Relaxed point defects in SrGeO3 (C2/c)

Each is one defect in a periodic cell, named by the atoms that it adds and removes. Nearby atoms may have rearranged, and its site needn't be the most stable one. Unless it was free, the lattice is the bulk crystal's, which may come from another functional.

One interstitial Cu atom (CuGe18O54Sr18, charge +1), loosely relaxed in r2SCAN:
91
Lattice="-4.0989 0 10.4936 12.5624 0 0.0006 6.2812 10.9085 0.0003" pbc="T T T"
Sr 5.221 5.434 0.001
O 5.276 3.221 1.048
O 7.456 6.568 0.974
O 11.536 6.822 1.015
O 13.727 10.193 0.96
O 1.184 2.65 1.081
O 9.231 2.953 1.091
O 15.532 6.601 1.062
O 8.994 10.382 1.202
O 18.086 10.651 1.156
Cu 1.069 0.631 1.253
O 13.022 5.005 2.479
O 16.404 8.788 2.494
O 11.451 9.839 2.497
O 6.747 1.441 2.597
Ge 5.3 2.536 2.641
O 11.48 2.515 2.643
Ge 13.146 3.21 2.634
O 10.057 5.1 2.625
Ge 11.566 6.106 2.588
O 5.24 6.173 2.609
Ge 6.907 6.891 2.593
Ge 3.614 6.978 2.623
O 6.771 8.696 2.628
Ge 13.141 10.54 2.556
O 3.794 1.526 2.656
Ge 9.846 3.299 2.675
Ge 5.335 9.794 2.663
Ge 9.845 10.645 2.703
O 13.731 10.142 4.131
O 1.2 2.942 4.222
O 5.341 3.214 4.226
O 7.522 6.519 4.161
O 3.031 6.696 4.232
O 11.646 6.792 4.171
O 9.291 2.98 4.284
O 9.36 10.279 4.327
O 5.281 10.425 4.267
Sr 5.318 5.431 5.24
Sr 1.104 5.467 5.237
Sr 9.439 5.474 5.246
Sr 11.588 9.027 5.211
Sr 15.696 9.148 5.25
Sr -1.002 1.764 5.273
Sr 7.362 1.816 5.269
Sr 3.159 1.886 5.283
Sr 7.384 9.084 5.252
O 5.42 0.677 6.234
O 11.694 4.317 6.226
O 9.467 7.696 6.247
O 5.43 7.937 6.212
O 9.445 0.459 6.306
O 3.19 4.121 6.259
O 7.215 4.335 6.35
O 13.484 7.971 6.328
O 0.915 0.706 6.35
Ge 4.847 0.319 7.828
Ge 11.131 3.997 7.833
Ge 4.87 7.615 7.819
O 3.211 8.356 7.844
Ge 9.489 8.382 7.83
O 10.972 9.422 7.828
Ge 1.558 0.33 7.905
O 3.205 1.091 7.865
Ge 9.481 1.114 7.91
O -1.611 2.19 7.895
O 8.005 2.179 7.933
Ge 7.843 3.988 7.918
Ge 3.211 4.77 7.861
O 9.487 4.76 7.884
O 1.723 5.815 7.892
O 4.699 5.812 7.876
Ge 1.55 7.62 7.894
O 8.011 9.432 7.862
O 5.435 0.636 9.429
O 3.232 4.056 9.435
O -0.805 4.35 9.414
O 9.511 7.71 9.428
O 5.475 7.985 9.404
O -3.043 0.378 9.477
O 1.025 0.633 9.533
O 7.293 4.316 9.538
O 1.017 7.966 9.516
Sr -0.783 1.97 10.431
Sr 3.28 8.973 10.415
Sr 3.248 1.841 10.48
Sr 7.207 1.872 10.455
Sr 5.316 5.449 10.489
Sr 9.533 5.522 10.462
Sr 7.437 9.019 10.461
Sr 11.555 9.037 10.451

One interstitial Cu atom (CuGe18O54Sr18, charge +3, atomic moments summing to 1.8 μB), loosely relaxed in r2SCAN:
91
Lattice="-4.0989 0 10.4936 12.5624 0 0.0006 6.2812 10.9085 0.0003" pbc="T T T"
Sr 3.141 1.829 0.008
Sr 5.223 5.44 0.012
Sr 13.619 5.453 0.012
O 7.49 6.645 0.946
O 13.774 2.978 0.999
O 11.468 6.827 1.025
O 5.18 3.238 1.064
O 15.543 6.509 1.114
O 9.282 10.182 1.062
O 14.09 10.44 1.141
Cu 9.388 0.503 1.197
O 9.276 2.363 1.333
O 17.408 10.754 1.264
O 10.035 4.922 2.395
O 6.636 8.828 2.378
O 11.619 9.835 2.449
Ge 6.902 7.012 2.533
O 3.763 1.446 2.633
O 6.709 1.524 2.596
Ge 13.239 3.294 2.622
O 12.985 5.087 2.622
Ge 11.467 6.076 2.58
O 5.28 6.203 2.621
O 16.283 8.708 2.619
Ge 9.924 10.546 2.624
Ge 5.201 2.544 2.652
O 11.614 2.474 2.665
Ge 3.603 6.887 2.688
Ge 5.165 9.777 2.717
Ge 13.183 10.656 2.682
Ge 9.968 3.175 2.766
O 7.567 6.745 4.104
O 1.297 2.954 4.196
O 5.249 3.193 4.249
O 11.395 6.757 4.165
O 9.436 10.169 4.242
O 13.762 10.267 4.248
O 3.05 6.57 4.295
O 5.271 10.423 4.3
O 9.378 2.962 4.369
Sr 5.309 5.438 5.226
Sr -0.918 1.764 5.319
Sr 3.194 1.836 5.3
Sr 7.35 1.849 5.323
Sr 1.079 5.432 5.263
Sr 9.395 5.517 5.267
Sr 11.552 8.991 5.269
Sr 7.414 9.112 5.257
Sr 15.68 9.12 5.292
O 11.675 4.308 6.223
O 5.425 7.966 6.161
O 9.488 0.438 6.297
O 1.017 0.711 6.347
O 5.428 0.651 6.339
O 3.183 4.054 6.314
O 7.22 4.373 6.326
O 9.462 7.722 6.307
O 13.467 7.937 6.332
Ge 11.134 4.003 7.842
O 4.713 5.832 7.809
Ge 4.864 7.635 7.761
O 3.208 8.376 7.824
Ge 1.577 0.339 7.937
Ge 4.869 0.314 7.945
Ge 9.509 1.136 7.871
O -1.577 2.187 7.897
O 8.039 2.21 7.872
Ge 7.838 4.018 7.9
Ge 3.234 4.788 7.874
O 9.485 4.771 7.898
O 1.735 5.806 7.899
Ge 1.566 7.606 7.893
Ge 9.449 8.386 7.896
O 7.979 9.442 7.909
O 3.233 1.091 7.993
O 10.947 9.422 7.962
O -0.799 4.362 9.414
O 5.461 7.988 9.352
O -3.078 0.456 9.47
O 5.541 0.681 9.522
O 3.299 4.167 9.495
O 7.263 4.288 9.525
O 9.45 7.69 9.487
O 1.05 7.958 9.52
O 1.008 0.674 9.55
Sr 7.615 1.895 10.41
Sr 2.994 2.031 10.421
Sr 5.359 5.61 10.399
Sr 11.536 8.702 10.408
Sr 3.343 9.089 10.395
Sr 7.312 9.03 10.461

One interstitial Cu atom (CuGe18O54Sr18, charge -1), loosely relaxed in r2SCAN:
91
Lattice="-4.0989 0 10.4936 12.5624 0 0.0006 6.2812 10.9085 0.0003" pbc="T T T"
Sr 11.45 1.835 0.002
Sr 9.412 5.453 0.032
Sr 11.553 8.967 0.002
Sr 15.719 9.081 0.002
Sr 13.627 5.445 0.087
O 13.708 3.058 0.803
O 5.274 3.217 1.025
O 7.443 6.625 0.954
O 11.551 6.775 1.046
O 13.735 10.204 0.951
O 17.79 10.439 0.963
O 9.184 2.995 1.072
O 15.564 6.613 1.08
O 9.013 10.311 1.217
Cu 1.229 0.533 2.05
O 11.467 9.845 2.492
Ge 13.148 10.552 2.548
O 6.78 1.453 2.587
Ge 5.328 2.546 2.619
O 11.414 2.457 2.612
Ge 0.706 2.773 2.555
O 12.96 4.841 2.586
O 10.003 5.114 2.628
Ge 11.605 5.991 2.607
O 5.266 6.177 2.614
Ge 6.908 6.95 2.578
Ge 3.637 6.985 2.648
O 6.752 8.753 2.618
O 16.401 8.781 2.604
Ge 5.322 9.897 2.623
O 3.851 1.506 2.67
Ge 9.842 3.303 2.655
Ge 9.846 10.628 2.735
O 13.733 10.151 4.124
O 5.377 3.246 4.196
O 7.534 6.594 4.151
O 11.616 6.788 4.158
O 1.198 3.016 4.269
O 9.262 3.007 4.274
O 3.07 6.646 4.256
O 5.205 10.428 4.274
O 9.449 10.229 4.382
Sr 13.658 5.366 5.102
Sr -0.973 1.805 5.2
Sr 5.33 5.449 5.233
Sr 9.452 5.493 5.219
Sr 11.593 8.996 5.204
Sr 7.375 9.121 5.234
Sr 15.703 9.144 5.219
Sr 7.362 1.837 5.257
Sr 3.111 1.88 5.257
O 5.411 0.702 6.227
O 11.663 4.349 6.209
O 5.449 7.958 6.232
O 9.422 0.461 6.264
O 3.263 4.089 6.267
O 7.231 4.367 6.329
O 9.479 7.695 6.276
O 13.505 8.01 6.305
O 0.894 0.676 6.358
Ge 4.843 0.344 7.822
O -1.607 2.201 7.84
Ge 11.131 4.012 7.822
Ge 3.226 4.78 7.848
O 1.732 5.805 7.836
Ge 4.873 7.64 7.835
O 3.21 8.366 7.843
O 10.975 9.444 7.846
Ge 1.534 0.314 7.922
O 3.179 1.084 7.867
Ge 9.48 1.139 7.854
O 8.006 2.201 7.89
Ge 7.836 4.011 7.909
O 9.485 4.766 7.911
O 4.703 5.837 7.878
Ge 1.556 7.604 7.858
Ge 9.505 8.377 7.863
O 8.013 9.419 7.879
O -3.034 0.41 9.418
O 5.454 0.709 9.401
O 3.219 4.083 9.431
O -0.742 4.336 9.374
O 5.469 8.023 9.417
O 0.979 0.627 9.539
O 7.216 4.327 9.493
O 9.521 7.697 9.452
O 0.999 7.929 9.475
Sr -0.936 1.925 10.445
Sr 3.204 9.083 10.406
Sr 3.256 1.858 10.46
Sr 1.116 5.437 10.486

One interstitial Cu atom (CuGe18O54Sr18, atomic moments summing to 0.6 μB), loosely relaxed in r2SCAN:
91
Lattice="-4.0989 0 10.4936 12.5624 0 0.0006 6.2812 10.9085 0.0003" pbc="T T T"
Sr 13.646 5.439 0.025
Sr 9.419 5.451 0.018
O 13.691 2.887 0.862
O 5.265 3.202 1.026
O 7.452 6.597 0.961
O 11.574 6.773 1.029
O 13.731 10.192 0.955
O 9.219 2.97 1.074
O 15.544 6.599 1.069
O 18.042 10.619 1.117
O 8.94 10.449 1.21
Cu 1.007 0.66 1.759
O 11.418 9.873 2.443
O 13.008 4.889 2.541
O 16.425 8.785 2.5
Ge 13.115 10.544 2.54
O 6.752 1.444 2.593
Ge 5.304 2.547 2.629
O 11.451 2.487 2.646
Ge 13.222 3.007 2.6
O 10.04 5.101 2.625
Ge 11.607 6.025 2.596
O 5.253 6.169 2.607
Ge 6.913 6.905 2.585
Ge 3.63 6.982 2.627
O 6.777 8.709 2.642
O 3.8 1.547 2.7
Ge 9.844 3.294 2.664
Ge 5.349 9.827 2.671
Ge 9.808 10.67 2.712
O 13.7 10.118 4.11
O 5.372 3.246 4.205
O 7.53 6.535 4.155
O 3.051 6.696 4.238
O 11.655 6.781 4.156
O 1.2 3.007 4.281
O 9.268 2.993 4.276
O 9.404 10.249 4.348
O 5.231 10.395 4.3
Sr -0.979 1.777 5.233
Sr 1.108 5.422 5.179
Sr 5.326 5.449 5.239
Sr 9.452 5.472 5.225
Sr 11.584 9.005 5.199
Sr 15.681 9.147 5.237
Sr 7.35 1.836 5.254
Sr 3.134 1.887 5.28
Sr 7.392 9.091 5.251
O 5.414 0.688 6.235
O 11.688 4.331 6.214
O 5.446 7.943 6.233
O 9.416 0.465 6.262
O 3.234 4.12 6.269
O 7.225 4.364 6.328
O 9.482 7.684 6.256
O 13.49 7.983 6.325
O 0.914 0.677 6.357
Ge 4.851 0.318 7.83
O -1.613 2.188 7.844
Ge 11.136 3.997 7.82
Ge 4.873 7.636 7.839
O 3.212 8.37 7.843
Ge 9.512 8.359 7.845
O 10.984 9.419 7.831
Ge 1.553 0.304 7.916
O 3.198 1.075 7.878
Ge 9.468 1.128 7.86
O 7.996 2.199 7.892
Ge 7.841 4.009 7.9
Ge 3.224 4.781 7.865
O 9.492 4.76 7.886
O 1.733 5.817 7.883
O 4.705 5.833 7.9
Ge 1.556 7.62 7.887
O 8.029 9.408 7.873
O -3.054 0.399 9.422
O 5.455 0.646 9.422
O 3.23 4.062 9.437
O -0.776 4.328 9.391
O 9.539 7.678 9.437
O 5.469 8.024 9.423
O 0.999 0.607 9.536
O 7.256 4.332 9.502
O 1.019 7.966 9.508
Sr -0.892 1.903 10.428
Sr 3.252 9.067 10.42
Sr 3.247 1.845 10.474
Sr 7.282 1.875 10.452
Sr 1.118 5.422 10.489
Sr 7.474 8.969 10.471
Sr 11.58 9.049 10.467

One interstitial Cu atom (CuGe18O54Sr18, charge +2, atomic moments summing to 0.9 μB), relaxed in r2SCAN:
91
Lattice="-4.0989 0 10.4936 12.5624 0 0.0006 6.2812 10.9085 0.0003" pbc="T T T"
Sr 5.227 5.449 0.003
O 5.268 3.231 1.047
O 7.45 6.566 0.973
O 15.511 6.614 1.048
O 11.526 6.819 1
O 13.721 10.179 0.951
O 1.136 2.562 1.12
O 9.223 2.945 1.095
Cu 1.203 0.684 1.278
O 8.855 10.312 1.337
O 5.75 10.77 1.268
O 13.018 5.001 2.428
O 16.467 8.827 2.356
O 11.429 9.822 2.441
Ge 13.131 10.525 2.542
O 6.714 1.423 2.591
O 3.757 1.499 2.577
Ge 5.272 2.52 2.629
O 10.055 5.099 2.626
Ge 11.559 6.113 2.575
O 5.226 6.181 2.596
Ge 6.905 6.87 2.597
Ge 3.618 7.017 2.591
O 11.462 2.515 2.656
Ge 13.106 3.234 2.666
Ge 9.824 3.302 2.682
O 6.794 8.679 2.658
Ge 5.381 9.785 2.691
Ge 9.863 10.623 2.756
O 13.71 10.118 4.117
O 1.207 2.939 4.221
O 5.285 3.182 4.218
O 7.507 6.481 4.163
O 3.024 6.781 4.2
O 11.668 6.79 4.156
O 9.276 2.974 4.289
O 5.273 10.408 4.29
O 9.39 10.294 4.382
Sr 5.313 5.418 5.236
Sr 9.429 5.462 5.239
Sr 13.682 5.505 5.244
Sr 11.602 9.012 5.228
Sr -1.014 1.762 5.297
Sr 7.351 1.812 5.278
Sr 3.168 1.902 5.322
Sr 7.387 9.059 5.272
Sr 15.685 9.157 5.275
O 11.692 4.346 6.204
O 9.457 7.686 6.222
O 5.43 7.919 6.209
O 9.456 0.455 6.349
O 0.923 0.728 6.35
O 5.428 0.682 6.252
O 3.183 4.15 6.254
O 13.491 7.966 6.332
O 7.189 4.282 6.354
Ge 4.851 0.303 7.837
Ge 11.123 4.04 7.807
Ge 4.875 7.608 7.817
O 3.216 8.356 7.844
Ge 9.478 8.378 7.799
O 8.003 9.431 7.842
O 10.968 9.406 7.808
Ge 1.562 0.328 7.899
O 3.212 1.081 7.889
Ge 9.509 1.129 7.942
O -1.601 2.228 7.886
Ge 7.834 3.974 7.923
Ge 3.207 4.773 7.868
O 9.466 4.77 7.869
O 1.719 5.82 7.911
O 4.701 5.807 7.895
Ge 1.553 7.623 7.902
O 8.019 2.165 7.984
O 5.446 0.59 9.444
O 3.219 4.042 9.434
O -0.814 4.394 9.392
O 9.488 7.706 9.398
O 5.468 7.995 9.405
O -2.938 0.403 9.518
O 1.012 0.621 9.527
O 7.294 4.305 9.547
O 1.027 7.992 9.523
Sr -0.698 2.076 10.331
Sr 7.155 1.89 10.448
Sr 9.511 5.55 10.435
Sr 3.283 8.926 10.384
Sr 7.459 8.998 10.428
Sr 11.494 8.981 10.4
Sr 3.248 1.829 10.481
Sr 5.31 5.443 10.487

One interstitial Zn atom (Ge18O54Sr18Zn, charge +2), relaxed in r2SCAN:
91
Lattice="-4.0989 0 10.4936 12.5624 0 0.0006 6.2812 10.9085 0.0003" pbc="T T T"
Sr 9.411 5.448 0
Sr 5.237 5.456 0.006
Zn 1.066 0.63 1.044
O 7.461 6.555 0.99
O 11.536 6.823 1.014
O 13.727 10.181 0.955
O 1.204 2.559 1.12
O 9.197 2.967 1.108
O 5.316 3.252 1.067
O 15.526 6.606 1.055
O 18.155 10.733 1.211
O 8.903 10.415 1.255
O 13.027 4.985 2.427
O 16.414 8.808 2.43
O 11.429 9.847 2.446
Ge 13.137 10.529 2.547
O 6.749 1.429 2.598
O 3.798 1.544 2.614
O 11.47 2.511 2.606
Ge 13.127 3.212 2.644
O 10.065 5.098 2.635
Ge 11.575 6.103 2.584
O 5.23 6.185 2.611
Ge 6.901 6.886 2.605
Ge 3.607 6.993 2.613
O 6.771 8.698 2.604
Ge 5.32 2.541 2.651
Ge 9.835 3.303 2.687
Ge 5.335 9.784 2.672
Ge 9.856 10.668 2.714
O 13.711 10.122 4.124
O 1.185 2.92 4.22
O 5.344 3.2 4.24
O 7.518 6.525 4.172
O 3.02 6.732 4.221
O 11.678 6.775 4.168
O 9.303 2.965 4.297
O 9.359 10.305 4.328
O 5.276 10.423 4.269
Sr 5.321 5.426 5.245
Sr 9.438 5.469 5.248
Sr 11.592 9.016 5.21
Sr -1.015 1.759 5.296
Sr 7.363 1.806 5.281
Sr 3.163 1.898 5.3
Sr 1.111 5.476 5.254
Sr 7.385 9.082 5.257
Sr 15.683 9.149 5.268
O 5.419 0.683 6.235
O 11.692 4.297 6.23
O 9.462 7.696 6.226
O 5.435 7.929 6.204
O 3.187 4.137 6.252
O 13.486 7.971 6.335
O 9.452 0.443 6.375
O 0.905 0.714 6.35
O 7.217 4.3 6.355
Ge 4.835 0.312 7.819
Ge 11.13 4.01 7.839
Ge 4.885 7.603 7.81
O 3.222 8.342 7.848
Ge 9.484 8.384 7.805
O 8.005 9.433 7.847
O 10.971 9.415 7.808
Ge 1.553 0.329 7.899
O 3.197 1.09 7.862
Ge 7.842 3.987 7.928
Ge 3.215 4.768 7.862
O 9.483 4.761 7.893
O 1.725 5.814 7.903
O 4.71 5.803 7.881
Ge 1.555 7.617 7.898
Ge 9.485 1.126 7.961
O -1.615 2.198 7.96
O 8.01 2.173 8
O 5.409 0.615 9.43
O 3.235 4.047 9.432
O -0.795 4.382 9.413
O 9.504 7.715 9.405
O 5.482 7.975 9.402
O -3.032 0.342 9.521
O 1.022 0.631 9.532
O 7.289 4.318 9.548
O 1.04 7.975 9.527
Sr 7.069 1.929 10.445
Sr -0.663 2.084 10.421
Sr 9.524 5.555 10.444
Sr 3.315 8.852 10.393
Sr 7.468 9.004 10.435
Sr 11.526 9.008 10.417
Sr 3.24 1.832 10.478

One interstitial Zn atom (Ge18O54Sr18Zn, charge +1, atomic moments summing to 0.6 μB), loosely relaxed in r2SCAN:
91
Lattice="-4.0989 0 10.4936 12.5624 0 0.0006 6.2812 10.9085 0.0003" pbc="T T T"
O 7.486 6.622 0.933
O 13.751 2.974 0.969
O 5.197 3.204 1.031
O 11.488 6.841 1.01
O 15.561 6.537 1.076
O 9.281 10.183 1.052
O 14.019 10.396 1.078
O 9.27 2.537 1.219
O 17.435 10.639 1.16
Zn 9.391 0.576 1.732
O 10.043 4.989 2.436
O 6.652 8.79 2.401
Ge 6.904 6.983 2.527
O 11.611 9.838 2.468
O 3.747 1.448 2.612
O 6.694 1.498 2.634
Ge 5.205 2.528 2.628
Ge 13.22 3.302 2.593
O 13.006 5.106 2.592
Ge 11.491 6.105 2.576
O 5.285 6.162 2.6
Ge 9.931 10.546 2.615
O 11.585 2.52 2.655
Ge 9.916 3.213 2.717
Ge 3.612 6.868 2.664
O 16.307 8.675 2.671
Ge 5.174 9.784 2.674
Ge 13.233 10.616 2.661
O 7.562 6.704 4.1
O 1.297 2.967 4.161
O 5.225 3.209 4.214
O 11.441 6.781 4.164
O 9.41 10.177 4.228
O 9.36 3.044 4.35
O 3.057 6.523 4.268
O 13.673 10.189 4.279
O 5.347 10.397 4.276
Sr -0.957 1.761 5.249
Sr 1.086 5.421 5.244
Sr 5.302 5.425 5.216
Sr 9.413 5.517 5.244
Sr 11.564 9.016 5.247
Sr 7.406 9.1 5.23
Sr 15.679 9.131 5.245
Sr 3.178 1.845 5.265
Sr 7.362 1.834 5.259
O 11.691 4.301 6.214
O 5.427 7.95 6.168
O 9.477 0.435 6.27
O 0.972 0.709 6.32
O 5.412 0.689 6.276
O 3.187 4.054 6.3
O 7.213 4.372 6.315
O 9.466 7.716 6.299
O 13.474 7.927 6.322
Ge 9.494 1.127 7.849
O 8.025 2.201 7.849
Ge 11.138 3.988 7.825
O 4.707 5.825 7.822
Ge 4.866 7.628 7.77
O 3.211 8.372 7.818
Ge 1.561 0.347 7.902
Ge 4.871 0.358 7.891
O 3.21 1.105 7.918
O -1.589 2.175 7.87
Ge 7.84 4.009 7.882
Ge 3.23 4.77 7.867
O 9.49 4.759 7.871
O 1.738 5.801 7.892
Ge 1.565 7.603 7.886
Ge 9.476 8.406 7.878
O 7.991 9.448 7.883
O 10.96 9.455 7.902
O -3.089 0.443 9.444
O -0.799 4.345 9.398
O 5.472 7.986 9.357
O 0.994 0.672 9.516
O 5.493 0.722 9.468
O 3.284 4.129 9.476
O 7.272 4.3 9.503
O 9.49 7.717 9.469
O 1.045 7.957 9.509
Sr 7.505 1.848 10.407
Sr 3.097 1.945 10.42
Sr 5.357 5.562 10.419
Sr 11.572 8.881 10.426
Sr 3.319 9.099 10.41
Sr -0.967 1.826 10.484
Sr 1.12 5.418 10.489
Sr 9.537 5.474 10.48
Sr 7.354 9.05 10.466

One interstitial Zn atom (Ge36O108Sr36Zn), relaxed in r2SCAN:
181
Lattice="0 -14.5447 0 10.3801 -3.6362 -10.4933 8.4635 -7.2723 10.4943" pbc="T T T"
O 9.355 -15.65 -7.868
Ge 11.005 -14.891 -7.906
O 7.877 -13.085 -7.856
O 10.837 -13.084 -7.882
Ge 9.356 -12.033 -7.87
O 9.358 -8.38 -7.872
Ge 11.007 -7.621 -7.909
O 7.874 -5.814 -7.857
O 10.834 -5.814 -7.885
Ge 9.354 -4.761 -7.87
O 11.621 -15.24 -6.328
O 9.383 -11.35 -6.282
O 11.629 -7.973 -6.334
O 9.38 -4.074 -6.285
O 13.404 -18.854 -6.216
O 7.156 -15.217 -6.215
O 13.426 -11.586 -6.224
O 7.157 -7.949 -6.219
Sr 9.406 -16.398 -5.25
Sr 9.411 -9.127 -5.256
Sr 5.195 -16.349 -5.241
Sr 13.523 -16.326 -5.234
Sr 7.269 -12.694 -5.228
Sr 11.472 -12.725 -5.245
Sr 5.209 -9.107 -5.242
Sr 13.535 -9.054 -5.243
Sr 11.462 -5.455 -5.245
Sr 7.256 -5.412 -5.24
O 9.521 -13.865 -4.252
O 9.508 -6.593 -4.275
O 13.555 -21.378 -4.211
O 7.287 -17.735 -4.206
O 11.309 -17.475 -4.153
O 13.56 -14.101 -4.21
O 7.29 -10.47 -4.203
O 11.318 -10.205 -4.161
O 5.039 -6.559 -4.161
O 5.044 -13.838 -4.149
Ge 15.24 -17.831 -2.668
Ge 2.675 -10.556 -2.66
Ge 15.243 -10.554 -2.663
Ge 8.957 -6.918 -2.662
Ge 2.668 -3.288 -2.67
Ge 13.586 -20.689 -2.626
O 12.105 -19.637 -2.611
O 15.067 -19.637 -2.642
Ge 11.935 -17.83 -2.581
Ge 7.307 -17.053 -2.617
O 13.588 -17.077 -2.622
O 5.827 -16.001 -2.603
O 8.79 -16.002 -2.62
Ge 5.66 -14.194 -2.573
Ge 8.963 -14.195 -2.641
O 7.312 -13.437 -2.603
Ge 13.593 -13.414 -2.625
O 12.111 -12.361 -2.604
O 15.071 -12.36 -2.639
Ge 11.941 -10.553 -2.586
Ge 7.31 -9.778 -2.618
O 13.592 -9.798 -2.625
O 5.829 -8.726 -2.612
O 8.79 -8.726 -2.635
Ge 5.657 -6.918 -2.587
O 7.307 -6.161 -2.62
O 15.867 -17.48 -1.094
O 9.58 -13.842 -1.062
O 3.294 -10.201 -1.085
O 15.863 -10.202 -1.087
O 1.046 -6.836 -1.057
O 9.582 -6.562 -1.089
O 3.284 -2.942 -1.092
O 13.617 -21.374 -1.042
O 17.667 -21.139 -0.971
O 7.334 -17.749 -1.036
O 11.38 -17.504 -0.969
O 1.045 -14.103 -1.038
O 13.62 -14.099 -1.039
O 5.095 -13.859 -0.967
O 17.66 -13.872 -0.979
O 7.327 -10.463 -1.033
O 11.387 -10.228 -0.973
O 5.098 -6.593 -0.976
Sr 17.767 -23.672 0.012
Sr 11.498 -20.035 0.002
Sr 15.71 -20.003 -0.005
Sr 5.182 -16.406 0.008
Sr 9.411 -16.39 0.009
Sr 17.772 -16.401 0.004
Sr 13.662 -16.334 -0.012
Sr 11.508 -12.757 0.005
Sr 3.126 -12.728 0
Sr 7.336 -12.67 -0.001
Sr 15.708 -12.724 -0.001
Sr 1.074 -9.051 -0.01
Sr 5.203 -9.125 0.006
Sr 9.431 -9.064 -0.001
Sr 13.644 -9.042 -0.011
Sr 3.135 -5.457 -0.007
Sr 7.354 -5.418 -0.002
Sr 1.063 -1.782 -0.015
O 13.757 -18.877 0.968
O 17.796 -18.619 1.038
O 7.39 -15.276 0.957
O 11.6 -15.011 1.031
O 1.176 -11.581 0.974
O 13.753 -11.566 0.975
O 5.204 -11.349 1.041
O 17.791 -11.348 1.037
O 7.457 -7.944 0.972
O 11.529 -7.695 1.032
O 1.18 -4.314 0.971
O 5.222 -4.083 1.033
O 15.551 -22.515 1.088
O 9.279 -18.9 1.094
O 2.953 -15.245 1.082
O 15.556 -15.243 1.084
O 9.245 -11.513 1.079
O 2.979 -7.974 1.082
O 11.563 -19.319 2.627
Ge 13.213 -18.557 2.586
O 10.122 -16.758 2.637
O 13.072 -16.751 2.608
O 5.206 -15.676 2.619
Ge 11.601 -15.692 2.631
Ge 6.861 -14.934 2.587
Zn 9.451 -13.928 2.581
O 3.726 -13.088 2.638
O 6.669 -13.122 2.61
Ge 5.209 -12.044 2.625
O 11.538 -11.94 2.623
Ge 13.201 -11.216 2.585
O 10.057 -9.392 2.636
O 13.04 -9.411 2.611
O 5.252 -8.376 2.62
Ge 11.552 -8.367 2.624
Ge 6.904 -7.618 2.585
O 3.768 -5.816 2.633
O 6.733 -5.811 2.609
Ge 5.249 -4.764 2.621
Ge 16.169 -22.163 2.664
Ge 9.916 -18.56 2.667
Ge 3.57 -14.898 2.66
Ge 16.171 -14.894 2.662
Ge 9.874 -11.194 2.671
Ge 3.6 -7.621 2.657
O 13.826 -18.905 4.166
O 7.444 -15.32 4.179
O 11.658 -15.019 4.231
O 13.819 -11.589 4.157
O 5.256 -11.349 4.207
O 7.52 -7.968 4.162
O 11.58 -7.693 4.216
O 5.273 -4.084 4.21
O 9.345 -18.87 4.277
O 9.317 -11.486 4.299
Sr 7.369 -19.994 5.245
Sr 5.287 -16.408 5.236
Sr 11.606 -12.757 5.234
Sr 7.354 -12.706 5.239
Sr 5.301 -9.122 5.234
Sr 11.601 -20.031 5.253
Sr 9.427 -16.332 5.253
Sr 9.441 -9.03 5.255
O 11.696 -17.503 6.223
O 5.41 -13.86 6.214
O 11.702 -10.226 6.219
O 5.414 -6.591 6.217
O 9.462 -21.363 6.284
O 7.21 -17.483 6.334
O 9.458 -14.096 6.26
O 7.2 -10.202 6.331
O 10.966 -12.368 7.841
Ge 9.485 -20.684 7.873
O 8.002 -19.637 7.887
O 10.967 -19.635 7.864
Ge 7.834 -17.832 7.908
O 9.485 -17.074 7.865
Ge 9.484 -13.418 7.852
O 8.003 -12.365 7.869
Ge 7.832 -10.558 7.901
O 9.482 -9.801 7.863

One interstitial Al atom (AlGe18O54Sr18, charge +3), loosely relaxed in r2SCAN:
91
Lattice="-4.0989 0 10.4936 12.5624 0 0.0006 6.2812 10.9085 0.0003" pbc="T T T"
Sr 9.413 5.438 0.001
Sr 5.246 5.48 0.007
Al 1.062 0.612 0.878
O 13.709 10.168 0.946
O 7.47 6.521 1.012
O 15.524 6.626 1.045
O 11.552 6.805 1.009
O 9.148 2.982 1.129
O 5.361 3.291 1.084
O 1.171 2.344 1.161
O 8.738 10.553 1.312
O 5.786 10.809 1.264
O 13.019 4.894 2.34
O 16.485 8.846 2.333
O 11.359 9.892 2.365
Ge 13.098 10.526 2.527
O 6.743 1.425 2.601
O 3.799 1.597 2.578
O 11.425 2.476 2.581
Ge 13.087 3.14 2.647
O 10.07 5.087 2.647
Ge 11.597 6.062 2.566
O 5.224 6.194 2.615
Ge 6.905 6.859 2.626
Ge 3.618 7.035 2.591
O 6.808 8.679 2.593
Ge 5.341 2.566 2.662
Ge 9.804 3.299 2.706
Ge 5.398 9.786 2.674
Ge 9.824 10.737 2.716
O 11.734 6.738 4.145
O 13.663 10.093 4.101
O 1.164 2.875 4.212
O 7.514 6.506 4.193
O 3.01 6.803 4.194
O 9.3 2.95 4.321
O 5.352 3.201 4.259
O 9.344 10.341 4.32
O 5.286 10.425 4.262
Sr 9.444 5.457 5.248
Sr 11.588 8.994 5.195
Sr -1.018 1.75 5.319
Sr 7.345 1.803 5.289
Sr 3.163 1.914 5.327
Sr 5.324 5.43 5.255
Sr 1.13 5.487 5.258
Sr 7.39 9.081 5.266
Sr 15.665 9.159 5.271
O 5.41 0.688 6.239
O 3.183 4.163 6.243
O 11.704 4.282 6.236
O 9.465 7.696 6.197
O 5.434 7.937 6.201
O 13.493 7.983 6.338
O 0.9 0.719 6.36
O 7.211 4.266 6.365
O 9.462 0.416 6.452
Ge 4.829 0.3 7.818
Ge 11.136 4.023 7.844
Ge 4.892 7.609 7.807
Ge 9.486 8.381 7.777
O 8.007 9.428 7.836
O 10.975 9.405 7.788
Ge 1.547 0.323 7.904
O 3.194 1.081 7.878
Ge 7.841 3.984 7.939
Ge 3.216 4.779 7.861
O 9.482 4.756 7.89
O 1.729 5.83 7.914
O 4.715 5.81 7.888
Ge 1.561 7.633 7.902
O 3.232 8.355 7.863
Ge 9.491 1.154 8.004
O -1.611 2.206 8.015
O 8.01 2.164 8.062
O 5.403 0.585 9.436
O 3.238 4.04 9.422
O -0.794 4.411 9.416
O 9.504 7.709 9.375
O 5.486 7.975 9.406
O 1.007 0.619 9.537
O 1.062 7.998 9.538
O -3.014 0.391 9.609
O 7.292 4.317 9.559
Sr 6.962 1.981 10.45
Sr -0.571 2.163 10.423
Sr 9.527 5.58 10.422
Sr 3.341 8.736 10.406
Sr 7.502 8.974 10.411
Sr 11.497 8.984 10.386
Sr 3.227 1.828 10.475
